Relaxed surfaces of Al19Ir8Li9 (P-31m)

Miller indices refer to the conventional cell with roughly a = 7.4 Å, c = 10.5 Å. A slab's termination, or an adsorbate's site, needn't be the most stable one. Unless it was free, the lattice is the bulk crystal's, which may come from another functional.

A (0001) slab (38 Al, 16 Ir and 18 Li atoms), relaxed in r2SCAN with the first 30 atoms held:
72
Lattice="7.3805 0 0 0 12.7835 0 0 0 24.7775" pbc="T T F"
Li 0 0 10.631
Li 3.69 2.131 10.631
Li 0 4.261 10.631
Li 3.69 6.392 10.631
Li 0 8.522 10.631
Li 3.69 10.653 10.631
Al 4.911 0 11.484
Al 1.235 2.139 11.484
Al 4.925 4.253 11.484
Al 1.22 6.392 11.484
Al 4.925 8.531 11.484
Al 1.235 10.644 11.484
Ir 2.46 0 12.386
Ir 6.151 2.13 12.386
Ir 2.46 4.262 12.386
Ir 6.15 6.392 12.386
Ir 2.46 8.522 12.386
Ir 6.151 10.653 12.386
Al 0 0 13.119
Al 3.69 6.392 13.119
Al 3.69 2.131 13.237
Al 0 4.261 13.237
Al 0 8.522 13.237
Al 3.69 10.653 13.237
Li 4.985 0 14.103
Li 1.198 2.074 14.103
Li 4.888 4.317 14.103
Li 1.295 6.392 14.103
Li 4.888 8.466 14.103
Li 1.198 10.709 14.103
Li 6.126 6.394 7.043
Li 6.159 2.114 7.104
Li 2.464 8.528 7.087
Al 3.624 6.297 8.144
Al 3.612 2.155 8.17
Al 0.084 4.281 8.174
Al 7.309 8.595 8.169
Al 3.759 10.723 8.167
Al 0.067 12.691 8.152
Ir 4.979 0.055 8.946
Ir 4.952 4.256 8.89
Ir 1.196 6.448 8.903
Ir 4.864 8.483 8.896
Ir 1.186 2.111 8.967
Ir 1.281 10.617 8.961
Al 2.46 4.269 9.648
Al 6.148 10.636 9.639
Al 2.493 12.782 9.635
Al 6.138 2.165 9.798
Al 6.143 6.392 9.761
Al 2.462 8.506 9.793
Al 2.427 4.19 14.937
Al 6.103 10.602 14.94
Al 2.545 0.006 14.954
Al 6.122 2.171 15.038
Al 6.186 6.396 15.03
Al 2.438 8.574 15.028
Ir 3.663 2.149 15.826
Ir 0.025 4.28 15.768
Ir 7.348 8.562 15.769
Ir 3.72 10.696 15.829
Al 3.644 6.348 16.184
Al 0.047 12.724 16.181
Al 4.812 0.07 16.61
Al 1.243 2.266 16.608
Al 4.96 8.624 16.591
Al 5.09 4.069 16.673
Al 0.949 6.454 16.677
Al 1.397 10.38 16.71
Li 2.487 4.332 17.722
Li 6.203 10.705 17.722
Li 2.393 12.768 17.741

A (0001) slab (19 Al, 8 Ir and 9 Li atoms), relaxed in r2SCAN with the first 12 atoms held:
36
Lattice="7.3805 0 0 -3.6903 6.3917 0 0 0 23.9214" pbc="T T F"
Li 0 0 10.631
Li 3.69 2.131 10.631
Li 0 4.261 10.631
Al 4.911 0 11.484
Al 1.235 2.139 11.484
Al -2.455 4.253 11.484
Ir 2.46 0 12.386
Ir -1.23 2.13 12.386
Ir 2.46 4.262 12.386
Al 0 0 13.119
Al 3.69 2.131 13.237
Al 0 4.261 13.237
Li 2.456 0 7.045
Li -1.228 2.127 7.045
Li 2.462 4.265 7.045
Al 0 0 8.185
Al 3.69 2.131 8.2
Al 0 4.261 8.2
Ir 4.928 0 8.879
Ir 1.226 2.124 8.879
Ir -2.464 4.268 8.879
Al 2.467 0 9.757
Al -1.234 2.137 9.757
Al 2.457 4.255 9.757
Li 4.919 0 14.047
Li 1.231 2.132 14.047
Li -2.46 4.26 14.047
Al 2.458 0 15.05
Al -1.229 2.128 15.05
Al 2.462 4.263 15.05
Ir 3.69 2.131 15.715
Ir 0 4.261 15.715
Al 0 0 16.426
Al 4.699 0 16.622
Al 1.341 2.322 16.622
Al -2.35 4.07 16.622

A (10-10) slab (38 Al, 16 Ir and 18 Li atoms), relaxed in r2SCAN with the first 24 atoms held:
72
Lattice="7.3805 0 0 0 10.4575 0 0 0 25.0292" pbc="T T F"
Al 4.977 0.901 11.323
Al 2.404 9.556 11.323
Ir 0 0 11.421
Al 0 2.623 11.421
Ir 4.92 3.475 11.422
Al 2.455 4.377 11.413
Li 0 5.229 11.421
Al 4.925 6.081 11.413
Ir 2.46 6.983 11.422
Al 0 7.834 11.421
Li 2.493 1.757 11.477
Li 4.888 8.7 11.477
Al 3.69 0 13.552
Al 1.117 0.901 13.552
Li 6.085 1.757 13.552
Al 3.69 2.741 13.552
Ir 1.231 3.475 13.552
Al 6.16 4.377 13.552
Li 3.69 5.229 13.552
Al 1.22 6.081 13.552
Ir 6.15 6.983 13.552
Al 3.69 7.716 13.552
Li 1.295 8.7 13.552
Al 6.263 9.556 13.552
Li 0 5.229 6.176
Al 0 0 6.831
Li 2.421 1.756 6.816
Li 4.96 8.701 6.816
Al 4.951 1.009 7.248
Al 7.274 2.704 7.239
Al 0.107 7.754 7.239
Al 2.43 9.448 7.248
Ir 4.911 3.514 7.306
Al 2.532 4.434 7.276
Al 4.848 6.024 7.276
Ir 2.47 6.944 7.306
Ir 3.69 0 9.235
Al 1.258 0.858 9.294
Al 3.67 2.61 9.268
Ir 1.222 3.43 9.307
Al 6.175 4.423 9.257
Al 1.206 6.035 9.257
Ir 6.158 7.027 9.307
Al 3.711 7.848 9.268
Al 6.122 9.599 9.294
Li 6.178 1.81 9.358
Li 3.69 5.229 9.397
Li 1.203 8.648 9.358
Li 2.482 1.695 15.544
Li 4.899 8.762 15.544
Li 0 5.229 15.554
Ir 0 0 15.684
Al 7.376 2.612 15.712
Ir 4.914 3.502 15.698
Al 2.456 4.356 15.711
Al 4.924 6.101 15.711
Ir 2.466 6.955 15.698
Al 0.005 7.845 15.712
Al 5.027 0.955 15.853
Al 2.354 9.502 15.853
Ir 3.69 0 17.687
Al 1.334 0.94 17.71
Al 3.571 2.528 17.707
Ir 1.223 3.474 17.692
Al 6.265 4.446 17.692
Al 1.116 6.011 17.692
Ir 6.157 6.983 17.692
Al 3.81 7.929 17.707
Al 6.047 9.518 17.71
Li 3.69 5.229 18.131
Li 6.172 1.765 18.383
Li 1.208 8.693 18.383

A (11-22) slab (76 Al, 32 Ir and 36 Li atoms), relaxed in r2SCAN:
144
Lattice="12.7835 0 0 0 12.7997 0 0 0 26.5266" pbc="T T F"
Al 0 2.457 7.285
Al 4.208 2.213 7.445
Al 8.575 2.213 7.445
Li 4.354 9.798 7.613
Li 8.429 9.798 7.613
Li 0 9.857 7.608
Ir 2.142 3.624 7.929
Ir 6.392 3.621 7.911
Ir 10.641 3.624 7.929
Li 6.392 6.802 7.914
Li 2.147 6.759 7.953
Li 10.637 6.759 7.953
Al 4.26 4.932 8.315
Al 8.523 4.932 8.315
Al 2.277 11.388 8.318
Al 10.506 11.388 8.318
Al 0 4.973 8.372
Al 6.392 11.454 8.375
Al 0 12.733 8.355
Ir 4.266 0.003 8.826
Ir 8.517 0.003 8.826
Al 6.392 1.314 8.765
Al 2.18 1.451 9.164
Al 10.603 1.451 9.164
Al 0 7.801 9.387
Al 4.26 7.829 9.419
Al 8.524 7.829 9.419
Ir 2.121 9.237 9.66
Ir 6.392 9.243 9.676
Ir 10.662 9.237 9.66
Li 0 2.838 9.809
Li 4.378 2.84 9.898
Li 8.405 2.84 9.898
Al 6.392 4.575 10.125
Al 0 10.576 10.246
Al 4.262 10.622 10.245
Al 8.521 10.622 10.245
Al 2.144 4.344 10.256
Al 10.639 4.344 10.256
Li 2.076 12.062 10.743
Li 10.707 12.062 10.743
Li 6.392 12.181 10.753
Ir 0 5.68 10.876
Ir 4.256 5.703 10.866
Ir 8.528 5.703 10.866
Al 4.141 0.623 11.236
Al 8.643 0.623 11.236
Al 2.125 7.145 11.158
Al 10.658 7.145 11.158
Al 6.392 7.176 11.221
Al 0 0.711 11.277
Ir 2.117 2.12 11.727
Al 6.392 2.147 11.71
Ir 10.667 2.12 11.727
Li 0 8.556 11.834
Li 4.256 8.53 11.884
Li 8.527 8.53 11.884
Al 0 3.497 12.2
Al 2.134 9.917 12.171
Al 6.392 9.923 12.19
Al 10.65 9.917 12.171
Al 4.156 3.599 12.331
Al 8.627 3.599 12.331
Li 6.392 4.981 12.706
Ir 0 11.364 12.726
Li 2.076 5.05 12.763
Li 10.708 5.05 12.763
Ir 4.255 11.354 12.762
Ir 8.528 11.354 12.762
Al 2.118 12.774 13.202
Al 10.665 12.774 13.202
Al 4.273 6.409 13.324
Al 8.51 6.409 13.324
Al 0 6.521 13.266
Al 6.392 12.663 13.261
Li 4.316 1.334 13.763
Li 8.467 1.334 13.763
Li 0 1.402 13.821
Ir 2.136 7.829 13.764
Ir 6.392 7.819 13.801
Ir 10.647 7.829 13.764
Al 2.235 2.784 14.196
Al 10.548 2.784 14.196
Al 6.392 2.887 14.327
Al 0 9.26 14.337
Al 4.258 9.267 14.355
Al 8.525 9.267 14.355
Li 2.136 10.653 14.643
Li 10.648 10.653 14.643
Li 6.392 10.628 14.693
Al 0 4.236 14.816
Ir 4.275 4.264 14.799
Ir 8.508 4.264 14.799
Al 6.392 5.673 15.249
Al 2.251 5.76 15.29
Al 10.533 5.76 15.29
Al 0 12.007 15.306
Al 4.267 12.038 15.369
Al 8.517 12.038 15.369
Ir 2.136 0.681 15.661
Ir 6.392 0.703 15.651
Ir 10.647 0.681 15.661
Li 0 7.002 15.774
Li 4.316 7.121 15.784
Li 8.468 7.121 15.784
Al 4.248 2.039 16.271
Al 8.536 2.039 16.271
Al 2.13 8.562 16.281
Al 6.392 8.607 16.28
Al 10.654 8.562 16.281
Al 0 1.809 16.402
Li 2.014 3.543 16.628
Li 10.77 3.543 16.628
Li 6.392 3.545 16.717
Ir 0 9.94 16.85
Ir 4.271 9.947 16.867
Ir 8.513 9.947 16.867
Al 2.132 11.354 17.108
Al 6.392 11.382 17.14
Al 10.652 11.354 17.108
Al 4.211 4.933 17.362
Al 8.572 4.933 17.362
Ir 2.126 6.381 17.701
Ir 10.658 6.381 17.701
Al 0 5.069 17.762
Al 6.392 1.411 18.154
Al 2.132 1.451 18.212
Al 10.652 1.451 18.212
Al 6.392 6.45 18.171
Al 0 7.729 18.152
Al 4.115 7.795 18.209
Al 8.669 7.795 18.209
Ir 0 2.763 18.616
Ir 4.25 2.76 18.597
Ir 8.534 2.76 18.597
Li 0 12.382 18.613
Li 4.245 12.425 18.574
Li 8.538 12.425 18.574
Li 6.392 9.326 18.918
Li 2.037 9.385 18.913
Li 10.746 9.385 18.913
Al 2.183 4.17 19.082
Al 10.6 4.17 19.082
Al 6.392 3.926 19.242

A (11-23) slab (95 Al, 40 Ir and 45 Li atoms), relaxed in r2SCAN with the first 64 atoms held:
180
Lattice="12.7835 0 0 -6.3917 15.229 0 0 0 26.7717" pbc="T T F"
Al 2.228 1.554 11.189
Al 10.555 1.554 11.189
Li 0 2.948 11.328
Li 4.317 3.019 11.395
Li 8.466 3.019 11.395
Al 6.392 4.565 11.502
Al 2.131 4.484 11.588
Al 10.653 4.484 11.588
Ir 0 5.963 11.814
Ir 4.262 5.963 11.814
Ir 8.522 5.963 11.814
Al -2.139 7.473 12
Al 2.139 7.473 12
Al 6.392 7.483 12.01
Li 0 8.956 12.228
Li 4.261 8.956 12.228
Li 8.522 8.956 12.228
Al 6.392 10.428 12.447
Al -2.139 10.439 12.457
Al 2.139 10.439 12.457
Ir -4.262 11.949 12.642
Ir 0 11.948 12.642
Ir 4.262 11.949 12.642
Al -2.131 13.428 12.868
Al 2.131 13.428 12.868
Al 6.392 13.346 12.954
Li -4.317 14.893 13.061
Li 4.317 14.893 13.061
Li 0 14.964 13.128
Al 4.163 1.129 13.267
Al 8.62 1.129 13.267
Al 0 1.252 13.383
Ir 2.131 2.683 13.495
Al 6.392 2.683 13.495
Ir 10.653 2.683 13.495
Al 0 4.114 13.607
Al 4.163 4.237 13.723
Al 8.62 4.237 13.723
Li 6.392 5.631 13.862
Li -2.074 5.701 13.929
Li 2.074 5.701 13.929
Al 0 7.248 14.036
Al 4.261 7.167 14.122
Al 8.522 7.167 14.122
Ir -2.13 8.645 14.348
Ir 2.13 8.645 14.348
Ir 6.392 8.646 14.348
Al -4.253 10.156 14.534
Al 0 10.166 14.544
Al 4.253 10.156 14.534
Li -2.131 11.638 14.762
Li 2.131 11.638 14.762
Li 6.392 11.638 14.762
Al -4.253 13.121 14.991
Al 0 13.111 14.981
Al 4.253 13.121 14.991
Ir -2.13 14.632 15.176
Ir 2.13 14.632 15.176
Ir 6.392 14.631 15.176
Al 2.131 0.881 15.402
Al 10.653 0.881 15.402
Al 6.392 0.8 15.488
Li 4.317 2.347 15.595
Li 8.466 2.347 15.595
Li 0 3.61 7.008
Li 4.269 3.508 7.089
Li 8.515 3.508 7.089
Al -2.143 5.188 7.566
Al 2.143 5.188 7.566
Al 6.392 5.188 7.554
Ir 0 6.548 7.74
Ir 4.262 6.566 7.744
Ir 8.521 6.566 7.744
Li 0 9.602 7.731
Li 4.288 9.59 7.662
Li 8.496 9.59 7.662
Al -2.132 7.906 7.902
Al 2.132 7.906 7.902
Al 6.392 7.918 7.876
Li 6.392 0.495 8.014
Li 2.101 0.466 8.113
Li 10.682 0.466 8.113
Al 0 12.63 8.084
Al -2.219 11.168 8.329
Al 2.219 11.168 8.329
Al 6.392 11.192 8.357
Al 6.392 13.918 8.531
Ir -4.271 12.548 8.563
Ir 4.271 12.548 8.563
Al -2.217 14.015 8.728
Al 2.217 14.015 8.728
Al 0 1.896 9.048
Al 4.252 1.819 9.179
Al 8.531 1.819 9.179
Ir 6.392 3.261 9.244
Ir 2.138 3.263 9.256
Ir 10.645 3.263 9.256
Al 0 4.774 9.496
Al 4.261 4.776 9.488
Al 8.523 4.776 9.488
Li -2.13 6.259 9.837
Li 2.13 6.259 9.837
Li 6.392 6.328 9.797
Al 0 7.774 9.907
Al 4.238 7.797 9.911
Al 8.545 7.797 9.911
Ir -2.103 9.3 10.081
Ir 2.103 9.3 10.081
Ir 6.392 9.269 10.091
Al -4.266 10.755 10.307
Al 0 10.751 10.327
Al 4.266 10.755 10.307
Li 6.392 12.291 10.643
Li -2.116 12.227 10.657
Li 2.116 12.227 10.657
Al -4.191 13.722 10.716
Al 4.191 13.722 10.716
Al 0 13.774 10.732
Al 0 0.016 10.956
Al 6.392 1.377 10.961
Ir -2.125 15.213 11
Ir 2.125 15.213 11
Li 0 2.439 15.661
Al 2.227 3.864 15.839
Al 10.557 3.864 15.839
Al 6.392 4.016 16.021
Ir 4.266 5.387 16.029
Ir 8.517 5.387 16.029
Al 0 5.325 16.14
Al 6.392 6.835 16.264
Al -2.196 6.886 16.272
Al 2.196 6.886 16.272
Li 4.271 8.381 16.333
Li 8.512 8.381 16.333
Li 0 8.313 16.356
Al -2.126 9.858 16.68
Al 2.126 9.858 16.68
Al 6.392 9.85 16.667
Ir -4.292 11.313 16.913
Ir 0 11.349 16.906
Ir 4.292 11.313 16.913
Al -2.153 12.811 17.077
Al 2.153 12.811 17.077
Al 6.392 12.835 17.079
Li -4.247 14.346 17.163
Li 0 14.283 17.207
Li 4.247 14.346 17.163
Al 0 0.583 17.526
Al 4.263 0.626 17.574
Al 8.521 0.626 17.574
Ir 2.135 2.075 17.638
Ir 10.649 2.075 17.638
Ir 6.392 2.091 17.652
Al 4.264 3.463 17.877
Al 8.52 3.463 17.877
Al 0 3.286 18.15
Al 4.184 6.619 18.27
Al 8.6 6.619 18.27
Ir -2.125 8.079 18.42
Ir 2.125 8.079 18.42
Al 0 6.749 18.531
Li -2.071 4.959 18.614
Li 2.071 4.959 18.614
Al 0 9.437 18.637
Al 4.176 9.449 18.663
Al 8.607 9.449 18.663
Li 6.392 4.899 18.948
Al 6.392 7.99 18.923
Al -4.257 12.708 19.107
Al 0 12.704 19.141
Al 4.257 12.708 19.107
Ir -2.133 14.016 19.232
Ir 2.133 14.016 19.232
Ir 6.392 14.023 19.238
Li 6.392 11.006 19.275
Al 2.13 0.262 19.407
Al 6.392 0.274 19.419
Al 10.654 0.262 19.407
Li -2.106 11.011 19.368
Li 2.106 11.011 19.368
